Relaxed structures from a DFT study of N on O's site in amorphous In-Ga oxide (In:Ga = 2:1)

They can include metastable forms and reference structures, such as a clean host or a free molecule. Learned potentials proposed many of the starting structures, and made any amorphous part.

A periodic cell (Ga24In48O108), relaxed in r2SCAN:
180
Lattice="13.2815 0 0 0 13.2815 0 0 0 13.2815" pbc="T T T"
In 8.581 1.388 0.057
O 5.629 3.806 0.141
Ga 1.776 1.807 0.228
O 8.404 4.832 0.151
In 9.995 6.216 0.214
O 10.079 8.432 0.18
Ga 7.004 11.946 0.177
O 8.718 12.63 0.302
O 3.184 0.628 0.408
In 4.877 1.87 0.426
O 12.772 9.071 0.439
In 3.553 11.958 0.36
In 3.106 5.107 0.486
O 7.043 7.612 0.542
In 0.058 11.083 0.502
Ga 12.579 4.159 0.649
O 0.09 2.427 0.702
O 4.457 6.7 0.698
In 3.28 8.681 0.763
O 10.452 1.748 1.02
O 2.201 10.569 1.002
In 12.182 0.696 1.074
O 2.952 3.068 1.103
O 11.474 12.019 1.083
Ga 7.061 4.264 1.246
O 5.431 12.053 1.187
O 12.163 6.472 1.315
In 8.439 8.78 1.543
O 7.676 10.732 1.703
O 7.951 2.631 1.803
O 4.865 9.191 1.923
In 11.503 8.449 1.955
In 9.659 11.786 2.088
O 11.76 3.997 2.314
O 9.701 6.864 2.258
In 5.67 7.267 2.36
O 5.206 1.516 2.489
O 2.775 5.294 2.487
O 6.721 5.412 2.632
O 2.156 8.27 2.602
In 10.044 2.832 2.713
O 0.167 11.075 2.716
O 10.027 9.724 2.769
In 5.797 10.775 2.839
Ga 2.897 3.441 3.032
In 7.124 1.132 3.135
O 9.002 0.254 3.164
O 12.697 0.745 3.15
In 1.968 10.267 3.242
O 2.443 1.501 3.365
In 11.462 5.757 3.372
O 7.287 8.218 3.384
Ga 2.726 6.792 3.525
In 4.066 0.232 3.673
O 3.66 11.483 3.709
O 1.127 3.656 3.763
In 8.318 6.341 3.76
Ga 0.72 1.825 3.89
O 9.555 4.612 3.86
O 11.93 7.77 3.922
Ga 12.657 12.262 3.867
O 6.324 12.625 3.973
O 4.479 6.974 4.092
O 10.893 11.803 4.184
O 4.254 3.765 4.297
O 10.26 2.219 4.829
O 7.086 2.434 4.775
O 1.454 6.443 4.795
O 5.875 10.122 4.832
In 10.541 9.518 4.869
In 9.783 0.053 5.088
Ga 0.861 4.72 5.246
Ga 7.378 8.934 5.179
Ga 5.3 2.568 5.267
O 12.32 5.128 5.257
O 9.088 7.824 5.276
O 0.584 12.515 5.262
In 5.177 5.482 5.352
O 1.889 9.917 5.366
In 8.587 3.702 5.517
O 7.298 5.497 5.498
In 0.242 8.005 5.477
O 12.587 9.849 5.452
O 8.334 10.578 5.503
Ga 6.832 11.783 5.545
O 4.59 0.939 5.562
O 0.273 1.944 5.668
In 3.844 10.754 5.853
Ga 11.756 2.056 6.004
Ga 0.509 10.967 6.261
O 8.283 12.866 6.537
O 11.216 0.401 6.56
O 5.266 3.681 6.742
O 6.849 8.184 6.808
O 1.377 4.289 6.938
O 9.748 5.074 6.927
Ga 11.538 5.571 6.889
O 3.873 5.977 6.894
O 11.936 7.433 6.875
O 5.592 11.698 6.92
In 1.396 0.499 6.955
O 4.203 9.121 7.032
O 10.436 10.037 6.952
O 2.865 12.292 7.004
In 8.337 6.716 7.105
O 11.622 3.388 7.28
O 1.444 7.855 7.318
Ga 9.03 11.134 7.347
Ga 3.264 7.632 7.441
O 8.377 2.811 7.469
In 4.607 0.203 7.617
In 3.326 4.057 7.793
O 3.068 1.739 7.876
O 0.007 11.693 7.929
Ga 11.025 8.681 7.98
In 5.963 9.629 8.106
Ga 9.967 3.461 8.213
In 8.413 0.726 8.406
O 0.147 1.284 8.418
O 6.266 1.352 8.493
In 0.136 3.407 8.475
In 6.536 3.529 8.456
In 11.702 0.02 8.598
O 12.338 5.517 8.627
O 7.289 5.567 8.569
O 9.654 7.603 8.564
O 7.802 10.532 8.568
O 9.859 12.216 8.739
In 0.206 7.256 8.83
O 10.275 1.691 8.977
O 3.888 7.433 9.201
O 12.384 9.016 9.201
O 4.767 4.42 9.367
O 2.029 3.54 9.454
In 5.647 6.442 9.455
O 4.907 10.539 9.617
In 0.35 10.72 9.761
O 4.21 13.2 9.788
O 9.939 4.199 9.877
In 2.858 1.584 10.034
O 6.612 8.348 10.011
O 2.216 9.892 10.01
Ga 3.337 11.504 10.199
O 7.851 0.023 10.311
In 8.61 7.981 10.318
O 1.322 6.524 10.38
In 8.502 11.373 10.387
O 1.615 12.52 10.359
O 12.686 3.696 10.529
O 6.783 3.227 10.612
In 11.369 5.517 10.649
In 6.067 1.007 10.698
O 12.05 0.483 10.8
In 2.794 8.04 10.816
O 9.654 9.711 10.813
In 11.042 2.346 10.899
In 1.41 4.523 11.143
Ga 5.075 4.039 11.32
Ga 5.494 9.991 11.264
Ga 0.466 0.224 11.423
O 4.432 2.21 11.403
In 8.326 4.402 11.374
O 6.112 5.772 11.442
O 9.354 6.348 11.368
O 12.091 7.302 11.473
O 1.491 1.835 11.631
O 12.718 10.812 11.635
O 9.225 2.471 11.778
O 3.404 4.842 11.781
In 11.357 9.251 11.906
O 6.994 10.855 11.921
O 4.044 11.134 11.891
O 4.658 8.491 12.011
O 11.279 4.668 12.683
Ga 5.751 7.094 12.661
O 2.07 7.725 12.739
O 6.504 0.722 12.833
In 0.166 7.09 13.055
O 0.86 5.024 13.157
O 0.561 13.114 13.257

A periodic cell (Ga24In48NO107, charge +1), relaxed in r2SCAN:
180
Lattice="13.2815 0 0 0 13.2815 0 0 0 13.2815" pbc="T T T"
In 8.596 1.313 0.043
O 5.711 3.786 0.095
O 8.414 4.885 0.139
Ga 1.811 1.909 0.234
In 10.025 6.228 0.192
O 10.056 8.457 0.177
Ga 6.937 11.889 0.192
In 3.432 12.051 0.217
O 8.672 12.561 0.33
In 4.892 1.906 0.422
O 3.175 0.7 0.511
In 3.011 5.235 0.48
In 3.312 8.788 0.522
O 12.802 9.034 0.481
In 0.038 11.06 0.481
Ga 12.555 4.131 0.629
O 6.898 7.773 0.585
O 0.098 2.418 0.684
O 4.46 6.749 0.678
O 2.194 10.57 0.897
O 10.474 1.702 1
In 12.217 0.668 1.062
O 2.973 3.17 1.097
O 5.286 11.775 1.109
O 11.472 12.001 1.083
Ga 7.121 4.219 1.227
O 12.114 6.453 1.289
In 8.423 8.783 1.57
O 7.578 10.704 1.746
O 7.991 2.595 1.776
In 11.462 8.444 1.952
In 9.655 11.789 2.099
O 9.676 6.898 2.237
O 11.784 3.97 2.311
In 5.683 7.126 2.361
O 4.408 8.993 2.366
O 5.242 1.486 2.458
O 2.874 5.385 2.52
O 6.788 5.351 2.618
In 10.073 2.794 2.698
N 2.927 8.538 2.693
O 0.215 11.154 2.699
O 10.004 9.742 2.773
In 5.714 10.777 2.888
Ga 2.941 3.514 3.033
O 12.714 0.787 3.141
In 7.146 1.126 3.138
O 9.024 0.262 3.166
In 1.989 10.366 3.269
O 2.454 1.574 3.352
In 11.483 5.74 3.36
O 7.244 8.193 3.37
Ga 2.927 6.857 3.614
In 4.048 0.288 3.661
O 1.159 3.738 3.739
O 9.595 4.607 3.84
In 8.347 6.333 3.764
O 3.668 11.547 3.76
Ga 0.726 1.908 3.854
O 11.955 7.76 3.89
Ga 12.667 12.309 3.869
O 6.332 12.618 3.954
O 4.67 6.899 4.191
O 10.907 11.822 4.172
O 4.295 3.759 4.313
O 1.5 6.543 4.719
O 10.279 2.215 4.823
O 7.113 2.426 4.774
O 5.856 10.113 4.84
In 10.506 9.551 4.876
In 9.787 0.055 5.098
Ga 0.918 4.804 5.226
Ga 7.352 8.916 5.164
Ga 5.329 2.549 5.278
O 12.375 5.189 5.25
O 9.083 7.835 5.256
O 0.574 12.538 5.284
O 12.552 9.866 5.425
O 1.844 9.97 5.404
In 8.635 3.683 5.511
In 5.263 5.424 5.452
O 7.368 5.47 5.507
In 0.224 8.032 5.477
O 8.322 10.563 5.498
Ga 6.831 11.784 5.535
O 4.602 0.928 5.564
O 0.297 1.979 5.638
In 3.801 10.781 5.897
Ga 11.783 2.046 5.994
Ga 0.445 10.99 6.278
O 8.28 12.86 6.536
O 11.233 0.399 6.555
O 5.3 3.649 6.767
O 6.847 8.167 6.804
In 1.425 0.545 6.923
O 1.399 4.333 6.92
O 9.767 5.072 6.923
Ga 11.549 5.573 6.872
O 3.892 5.962 6.92
O 11.931 7.447 6.883
O 5.588 11.696 6.911
O 4.193 9.108 7.007
O 10.423 10.049 6.963
In 8.353 6.71 7.098
O 2.863 12.317 7.063
O 11.634 3.389 7.254
O 1.443 7.826 7.295
Ga 3.262 7.62 7.431
Ga 9.014 11.14 7.355
O 8.394 2.804 7.473
In 4.627 0.208 7.63
In 3.337 4.051 7.799
O 3.098 1.763 7.866
Ga 11.004 8.689 7.989
O 13.226 11.674 7.954
In 5.956 9.636 8.065
Ga 9.989 3.452 8.208
In 8.43 0.724 8.423
O 0.163 1.294 8.39
O 6.284 1.337 8.514
In 0.144 3.417 8.451
In 6.562 3.518 8.484
In 11.717 0.018 8.595
O 12.33 5.505 8.612
O 7.281 5.577 8.561
O 9.635 7.606 8.563
O 7.783 10.533 8.572
O 9.846 12.227 8.741
In 0.183 7.251 8.791
O 10.3 1.689 8.979
O 3.877 7.428 9.198
O 12.363 8.998 9.214
O 2.03 3.539 9.443
O 4.775 4.406 9.383
In 5.632 6.433 9.439
O 4.872 10.534 9.564
In 0.318 10.705 9.773
O 4.203 13.2 9.798
O 9.936 4.182 9.877
In 2.881 1.603 10.024
O 2.178 9.853 10
O 6.569 8.369 10.058
Ga 3.309 11.487 10.152
O 7.874 0.039 10.349
In 8.579 7.976 10.309
O 1.262 6.5 10.364
In 8.49 11.375 10.393
O 1.603 12.488 10.363
O 12.692 3.69 10.514
O 6.792 3.223 10.628
In 11.364 5.506 10.625
In 6.071 0.986 10.717
O 12.074 0.487 10.797
In 2.728 7.989 10.776
O 9.63 9.704 10.792
In 11.047 2.34 10.908
In 1.404 4.5 11.139
Ga 5.495 9.976 11.193
Ga 5.082 4.041 11.343
Ga 0.488 0.235 11.425
O 4.445 2.201 11.422
In 8.344 4.385 11.384
O 6.107 5.79 11.432
O 9.346 6.35 11.353
O 12.037 7.292 11.484
O 1.525 1.838 11.638
O 12.691 10.771 11.647
O 9.226 2.449 11.795
O 3.395 4.831 11.8
O 4.001 11.095 11.845
In 11.316 9.243 11.896
O 6.965 10.845 11.9
O 4.613 8.515 12.016
Ga 5.744 7.099 12.637
O 11.269 4.637 12.656
O 2.081 7.572 12.742
O 6.463 0.631 12.875
In 0.121 7.072 13.028
O 0.829 5.013 13.155
O 0.583 13.07 13.239

A periodic cell (Ga24In48NO107, charge +1), relaxed in HSE06:
180
Lattice="13.2815 0 0 0 13.2815 0 0 0 13.2815" pbc="T T T"
In 8.634 1.307 0.081
O 5.719 3.77 0.108
O 8.435 4.861 0.13
Ga 1.828 1.929 0.203
In 10.02 6.23 0.184
O 10.033 8.447 0.181
Ga 6.949 11.894 0.213
In 3.417 12.057 0.266
In 4.918 1.888 0.427
O 8.674 12.566 0.374
O 3.185 0.715 0.478
In 3.015 5.213 0.487
O 12.777 9.037 0.51
In 0.024 11.051 0.488
O 0.103 2.423 0.631
Ga 12.565 4.141 0.613
O 6.878 7.774 0.589
In 3.265 8.767 0.555
O 4.421 6.773 0.678
O 2.191 10.566 0.891
In 12.247 0.673 1.07
O 10.486 1.667 1.076
O 2.973 3.167 1.11
O 5.284 11.768 1.106
O 11.489 12.015 1.114
Ga 7.137 4.213 1.222
O 12.112 6.464 1.292
In 8.405 8.782 1.574
O 7.563 10.691 1.748
O 8.011 2.593 1.789
In 11.434 8.428 1.953
In 9.674 11.789 2.117
O 9.665 6.894 2.225
O 11.796 3.987 2.296
O 5.263 1.453 2.449
In 5.681 7.126 2.353
O 4.395 8.989 2.383
O 2.852 5.387 2.511
O 6.808 5.37 2.587
In 10.095 2.821 2.713
N 2.953 8.563 2.717
O 0.254 11.164 2.706
O 9.999 9.742 2.775
In 5.707 10.787 2.894
Ga 2.954 3.516 3.043
O 12.774 0.783 3.128
O 8.99 0.209 3.201
In 7.156 1.127 3.156
In 2.003 10.373 3.305
O 2.494 1.575 3.381
In 11.492 5.739 3.358
O 7.239 8.183 3.368
Ga 2.92 6.859 3.602
In 4.082 0.291 3.698
O 1.185 3.725 3.765
O 9.609 4.617 3.847
In 8.348 6.338 3.755
O 3.669 11.562 3.776
Ga 0.766 1.896 3.873
O 11.939 7.749 3.885
Ga 12.684 12.314 3.861
O 6.316 12.625 3.967
O 4.663 6.869 4.166
O 10.927 11.829 4.17
O 4.324 3.774 4.3
O 1.491 6.547 4.706
O 10.289 2.211 4.813
O 7.122 2.444 4.767
O 5.856 10.118 4.833
In 10.51 9.533 4.87
In 9.794 0.045 5.1
Ga 0.921 4.807 5.232
O 12.38 5.191 5.249
O 9.077 7.835 5.243
Ga 7.347 8.922 5.161
Ga 5.345 2.575 5.282
O 0.545 12.539 5.311
O 12.557 9.837 5.426
O 1.854 10.004 5.429
In 8.637 3.69 5.51
In 5.266 5.439 5.461
O 7.368 5.469 5.485
In 0.207 8.008 5.477
O 8.309 10.568 5.502
Ga 6.816 11.779 5.541
O 4.623 0.96 5.58
O 0.299 1.968 5.64
In 3.802 10.794 5.936
Ga 11.788 2.041 5.999
Ga 0.423 10.985 6.284
O 8.288 12.859 6.533
O 11.221 0.404 6.552
O 5.301 3.668 6.769
O 6.845 8.167 6.79
In 1.427 0.557 6.932
O 1.401 4.329 6.923
O 9.763 5.066 6.922
Ga 11.545 5.553 6.873
O 3.889 5.967 6.915
O 11.932 7.424 6.876
O 10.409 10.026 6.945
O 5.569 11.72 6.906
O 4.197 9.117 7.039
In 8.337 6.706 7.083
O 2.865 12.355 7.062
O 11.635 3.39 7.255
O 1.444 7.808 7.28
Ga 9.006 11.127 7.341
Ga 3.264 7.623 7.442
O 8.394 2.802 7.464
In 4.626 0.233 7.632
In 3.34 4.063 7.8
O 3.098 1.793 7.877
Ga 11.001 8.671 7.968
O 13.189 11.636 7.966
In 5.958 9.585 8.12
Ga 9.985 3.439 8.199
In 8.428 0.709 8.407
O 0.136 1.298 8.355
O 6.291 1.352 8.528
In 0.15 3.411 8.45
In 6.564 3.52 8.485
O 7.253 5.564 8.517
O 9.623 7.601 8.534
O 12.328 5.505 8.617
O 7.765 10.54 8.552
In 11.713 13.273 8.573
O 9.843 12.206 8.729
In 0.183 7.242 8.766
O 10.29 1.669 8.958
O 3.866 7.401 9.209
O 12.358 8.97 9.191
O 2.025 3.566 9.447
O 4.778 4.387 9.391
In 5.63 6.411 9.441
O 4.859 10.539 9.586
In 0.294 10.677 9.783
O 4.184 13.228 9.778
O 9.968 4.15 9.878
In 2.933 1.666 10.029
O 6.589 8.302 9.968
O 2.17 9.863 9.978
Ga 3.274 11.523 10.125
O 7.861 0.01 10.315
O 1.264 6.533 10.345
In 8.576 7.934 10.281
O 1.558 12.443 10.332
In 8.469 11.349 10.365
O 12.703 3.687 10.513
O 6.826 3.254 10.634
In 11.376 5.493 10.632
In 6.1 0.998 10.72
O 12.095 0.473 10.76
In 2.726 8.027 10.76
O 9.583 9.674 10.807
In 11.073 2.306 10.857
In 1.408 4.562 11.117
O 9.346 6.323 11.337
Ga 5.413 10.104 11.265
Ga 0.503 0.221 11.405
O 4.492 2.207 11.418
Ga 5.103 4.055 11.363
In 8.414 4.325 11.4
O 6.035 5.824 11.449
O 12.019 7.286 11.501
O 1.556 1.797 11.614
O 12.663 10.722 11.65
O 9.296 2.408 11.824
O 3.381 4.786 11.823
O 3.961 11.209 11.834
In 11.277 9.226 11.9
O 6.949 10.875 11.906
O 4.599 8.587 12.04
Ga 5.706 7.148 12.637
O 11.273 4.661 12.66
O 2.044 7.628 12.704
O 6.497 0.645 12.874
In 0.106 7.094 13.036
O 0.831 5.04 13.139
O 0.565 13.047 13.217

A periodic cell (Ga24In48O108), relaxed in HSE06:
180
Lattice="13.2815 0 0 0 13.2815 0 0 0 13.2815" pbc="T T T"
In 8.618 1.379 0.09
O 5.655 3.784 0.139
O 8.42 4.823 0.138
Ga 1.797 1.841 0.204
In 9.993 6.218 0.204
O 10.051 8.418 0.187
Ga 7.008 11.954 0.188
O 8.717 12.632 0.334
O 3.19 0.65 0.409
In 4.901 1.86 0.434
In 3.525 11.98 0.369
In 3.094 5.113 0.492
O 7.026 7.625 0.54
O 12.739 9.078 0.468
In 0.036 11.077 0.516
Ga 12.587 4.176 0.638
O 0.096 2.435 0.655
O 4.433 6.716 0.694
In 3.257 8.689 0.796
O 2.203 10.58 1.015
In 12.211 0.701 1.083
O 10.463 1.712 1.092
O 2.959 3.082 1.112
O 11.48 12.035 1.114
Ga 7.082 4.257 1.238
O 5.414 12.027 1.164
O 12.178 6.477 1.317
In 8.417 8.786 1.542
O 7.667 10.73 1.705
O 7.974 2.628 1.813
O 4.862 9.184 1.925
In 11.471 8.424 1.956
In 9.663 11.786 2.102
O 11.772 4.011 2.304
O 9.712 6.844 2.252
In 5.67 7.264 2.35
O 5.228 1.49 2.482
O 2.76 5.304 2.483
O 6.746 5.427 2.6
O 2.167 8.294 2.637
In 10.066 2.854 2.729
O 0.197 11.105 2.724
O 10.021 9.72 2.77
In 5.781 10.778 2.833
Ga 2.914 3.453 3.04
O 12.75 0.751 3.139
O 8.969 0.207 3.196
In 7.133 1.136 3.153
In 1.974 10.288 3.269
O 2.48 1.512 3.392
In 11.471 5.755 3.371
O 7.288 8.207 3.374
Ga 2.726 6.795 3.529
In 4.093 0.238 3.7
In 8.323 6.342 3.749
O 3.656 11.501 3.732
O 1.153 3.655 3.786
Ga 0.754 1.826 3.902
O 9.564 4.615 3.871
O 11.92 7.76 3.916
Ga 12.664 12.278 3.865
O 6.305 12.631 3.973
O 4.484 6.949 4.075
O 10.906 11.812 4.183
O 4.285 3.781 4.285
O 10.27 2.212 4.821
O 7.092 2.449 4.772
O 1.446 6.448 4.791
O 5.873 10.125 4.816
In 10.542 9.5 4.862
In 9.787 0.045 5.09
Ga 7.371 8.938 5.168
Ga 5.311 2.588 5.272
Ga 0.863 4.724 5.255
O 12.325 5.128 5.258
O 9.08 7.823 5.26
O 0.548 12.522 5.296
In 5.181 5.492 5.364
O 1.887 9.959 5.39
In 8.586 3.709 5.519
O 7.297 5.496 5.476
In 0.228 7.988 5.48
O 12.584 9.822 5.456
O 8.318 10.582 5.505
Ga 6.814 11.776 5.538
O 4.603 0.966 5.574
O 0.275 1.942 5.665
In 3.835 10.769 5.886
Ga 11.761 2.051 6.009
Ga 0.476 10.967 6.271
O 8.288 12.864 6.533
O 11.207 0.406 6.557
O 5.266 3.693 6.746
O 6.847 8.187 6.788
O 1.382 4.283 6.943
O 9.744 5.069 6.929
Ga 11.535 5.554 6.892
O 3.871 5.982 6.891
O 11.937 7.411 6.868
O 10.416 10.012 6.934
O 5.57 11.72 6.905
In 1.404 0.521 6.955
O 2.864 12.335 7.007
In 8.32 6.715 7.088
O 4.203 9.129 7.053
O 11.625 3.389 7.282
O 1.446 7.834 7.307
Ga 9.019 11.123 7.332
O 8.377 2.809 7.462
Ga 3.267 7.634 7.455
In 4.606 0.223 7.622
In 3.332 4.069 7.796
O 3.074 1.77 7.889
Ga 11.022 8.662 7.958
O 13.242 11.651 7.95
In 5.964 9.591 8.139
Ga 9.964 3.45 8.206
In 8.413 0.711 8.39
O 0.127 1.286 8.381
O 6.271 1.361 8.508
In 0.143 3.398 8.476
In 6.537 3.528 8.458
O 7.258 5.556 8.522
O 9.639 7.601 8.534
O 7.781 10.543 8.55
O 12.34 5.519 8.634
In 11.703 13.272 8.575
O 9.857 12.195 8.726
In 0.211 7.249 8.811
O 10.268 1.672 8.957
O 3.876 7.404 9.214
O 12.377 8.983 9.181
O 4.771 4.399 9.377
O 2.024 3.567 9.46
In 5.642 6.42 9.457
O 4.896 10.541 9.628
In 0.326 10.685 9.777
O 4.187 13.216 9.777
O 9.969 4.168 9.879
O 6.634 8.289 9.928
In 2.913 1.644 10.039
O 2.206 9.883 9.984
Ga 3.303 11.52 10.174
O 7.847 0.002 10.283
In 8.61 7.944 10.291
O 1.574 12.458 10.345
O 1.314 6.564 10.384
In 8.484 11.351 10.361
O 12.696 3.69 10.527
O 6.818 3.251 10.615
In 6.102 1.021 10.702
In 11.382 5.502 10.657
O 12.075 0.471 10.761
In 2.8 8.069 10.816
O 9.609 9.685 10.831
In 11.064 2.311 10.851
In 1.417 4.581 11.123
Ga 5.1 4.05 11.345
O 9.356 6.323 11.347
Ga 5.434 10.081 11.31
Ga 0.484 0.207 11.408
O 4.479 2.212 11.402
In 8.391 4.348 11.388
O 6.059 5.797 11.451
O 12.069 7.295 11.5
O 1.528 1.79 11.611
O 12.686 10.76 11.64
O 9.294 2.438 11.811
O 3.394 4.798 11.806
In 11.318 9.232 11.918
O 6.973 10.889 11.917
O 3.988 11.187 11.884
O 4.661 8.531 12.003
O 11.282 4.689 12.687
Ga 5.728 7.125 12.66
O 2.056 7.777 12.736
O 6.532 0.732 12.835
O 0.86 5.051 13.139
In 0.161 7.119 13.06
O 0.541 13.088 13.237

A periodic cell (Ga24In48NO107, net moment 1 μB), relaxed in r2SCAN:
180
Lattice="13.2815 0 0 0 13.2815 0 0 0 13.2815" pbc="T T T"
In 8.575 1.38 0.053
O 5.622 3.813 0.143
Ga 1.766 1.803 0.224
O 8.398 4.845 0.151
In 9.999 6.215 0.214
O 10.074 8.432 0.18
Ga 7 11.928 0.177
In 3.551 11.971 0.319
O 8.71 12.622 0.304
O 3.185 0.635 0.384
In 4.872 1.875 0.421
In 3.121 5.091 0.498
O 12.776 9.075 0.459
In 0.064 11.093 0.501
O 7.013 7.639 0.552
O 0.084 2.434 0.701
Ga 12.583 4.167 0.651
O 4.449 6.702 0.686
In 3.275 8.71 0.69
O 10.443 1.744 1.018
O 2.19 10.606 0.96
In 12.176 0.699 1.074
O 2.947 3.055 1.106
O 11.47 12.019 1.077
Ga 7.059 4.263 1.245
O 5.419 12.027 1.175
O 12.171 6.472 1.317
In 8.433 8.776 1.548
O 7.662 10.724 1.705
O 7.947 2.632 1.798
In 11.49 8.445 1.956
O 4.789 9.176 1.988
In 9.657 11.787 2.088
O 11.757 3.999 2.311
O 9.702 6.867 2.257
In 5.647 7.258 2.362
O 5.203 1.511 2.482
O 2.82 5.259 2.507
O 6.718 5.411 2.629
N 2.262 8.292 2.612
In 10.042 2.833 2.709
O 0.181 11.13 2.714
O 10.021 9.726 2.772
In 5.78 10.771 2.842
Ga 2.907 3.418 3.042
In 7.121 1.132 3.13
O 9 0.256 3.161
O 12.676 0.764 3.155
In 1.963 10.298 3.254
O 2.437 1.49 3.372
In 11.465 5.755 3.377
O 7.276 8.21 3.381
Ga 2.749 6.747 3.561
In 4.07 0.234 3.676
O 3.656 11.493 3.734
O 1.128 3.655 3.76
In 8.313 6.338 3.756
Ga 0.711 1.831 3.887
O 9.554 4.612 3.855
O 11.95 7.765 3.914
Ga 12.648 12.284 3.877
O 6.322 12.624 3.965
O 4.504 6.944 4.119
O 10.887 11.81 4.184
O 4.26 3.737 4.315
O 10.256 2.223 4.828
O 7.094 2.424 4.778
O 1.442 6.42 4.804
O 5.88 10.123 4.832
In 10.533 9.526 4.872
In 9.773 0.059 5.088
Ga 7.375 8.931 5.173
Ga 5.312 2.55 5.285
Ga 0.85 4.7 5.255
O 12.308 5.105 5.258
O 9.089 7.824 5.268
O 0.564 12.535 5.282
In 5.194 5.453 5.367
O 12.576 9.854 5.442
O 1.865 9.954 5.405
In 8.595 3.698 5.518
O 7.311 5.489 5.501
In 0.259 8.019 5.474
O 8.337 10.576 5.502
Ga 6.828 11.78 5.539
O 4.597 0.924 5.57
O 0.27 1.96 5.667
In 3.823 10.768 5.87
Ga 11.752 2.06 6.004
Ga 0.478 10.981 6.275
O 8.276 12.865 6.536
O 11.208 0.407 6.56
O 5.278 3.67 6.754
O 6.856 8.182 6.807
O 1.373 4.284 6.948
O 9.749 5.073 6.928
Ga 11.538 5.569 6.887
O 3.872 5.962 6.891
O 11.944 7.432 6.871
O 5.589 11.696 6.918
In 1.402 0.52 6.952
O 4.21 9.112 7.005
O 10.434 10.037 6.957
O 2.861 12.306 7.032
In 8.345 6.715 7.102
O 11.62 3.385 7.286
O 1.454 7.847 7.308
Ga 9.026 11.134 7.346
Ga 3.274 7.624 7.423
O 8.379 2.811 7.472
In 4.612 0.203 7.627
In 3.326 4.054 7.8
O 3.077 1.749 7.877
O 13.256 11.695 7.943
Ga 11.03 8.68 7.978
In 5.963 9.633 8.085
Ga 9.967 3.46 8.218
In 8.414 0.725 8.408
O 0.149 1.286 8.421
O 6.27 1.35 8.499
In 0.134 3.408 8.484
In 6.543 3.53 8.465
In 11.701 0.021 8.596
O 12.33 5.514 8.626
O 7.296 5.572 8.572
O 9.657 7.603 8.564
O 7.802 10.527 8.568
O 9.853 12.22 8.736
In 0.206 7.25 8.81
O 10.274 1.691 8.983
O 3.91 7.447 9.182
O 12.392 9.011 9.194
O 4.772 4.427 9.37
O 2.031 3.537 9.46
In 5.657 6.446 9.456
O 4.911 10.537 9.597
In 0.347 10.72 9.765
O 4.211 13.199 9.793
O 9.937 4.2 9.88
In 2.858 1.583 10.036
O 6.613 8.361 10.034
O 2.219 9.897 9.972
Ga 3.341 11.498 10.185
O 7.855 0.025 10.318
O 1.334 6.507 10.342
In 8.615 7.987 10.318
In 8.503 11.374 10.386
O 1.615 12.519 10.366
O 12.684 3.699 10.535
O 6.785 3.228 10.617
In 11.369 5.52 10.647
In 6.069 1.006 10.701
O 12.046 0.484 10.798
In 2.787 8.04 10.776
O 9.662 9.715 10.811
In 11.04 2.347 10.903
In 1.415 4.524 11.147
Ga 5.51 9.97 11.236
Ga 5.074 4.042 11.317
Ga 0.463 0.231 11.418
O 4.434 2.213 11.399
In 8.326 4.407 11.376
O 6.12 5.772 11.441
O 9.356 6.353 11.368
O 12.092 7.306 11.472
O 1.486 1.843 11.626
O 12.72 10.808 11.64
O 9.224 2.477 11.785
O 3.407 4.844 11.787
In 11.357 9.253 11.914
O 6.995 10.849 11.914
O 4.05 11.11 11.871
O 4.65 8.487 12.006
O 11.283 4.674 12.684
Ga 5.746 7.089 12.658
O 2.043 7.761 12.679
O 6.499 0.721 12.836
In 0.164 7.094 13.05
O 0.869 5.032 13.163
O 0.554 13.133 13.254
